Relaxed crystal structures

Tm2(CN2)3 (R-3c), relaxed in r2SCAN+rVV10:
{"group": "R-3c", "cell": {"a": 6.272, "c": 29.524}, "sites": [["Tm", "12c", 0, 0, 0.3358], ["C", "18e", 0.2967, 0, 0.25], ["N", "36f", 0.2576, 0.9285, 0.2892]]}

Rb2Pt(CN)4 (P21/c), relaxed in r2SCAN+rVV10:
{"group": "P2_1/c", "cell": {"a": 4.04, "b": 8.081, "c": 13.949, "beta": 106.7}, "sites": [["Pt", "2a", 0, 0, 0], ["Rb", "4e", 0.9261, 0.5405, 0.1707], ["C", "4e", 0.3081, 0.8991, 0.1221], ["C", "4e", 0.2085, 0.2203, 0.0385], ["N", "4e", 0.4827, 0.8348, 0.1937], ["N", "4e", 0.3242, 0.352, 0.058]]}
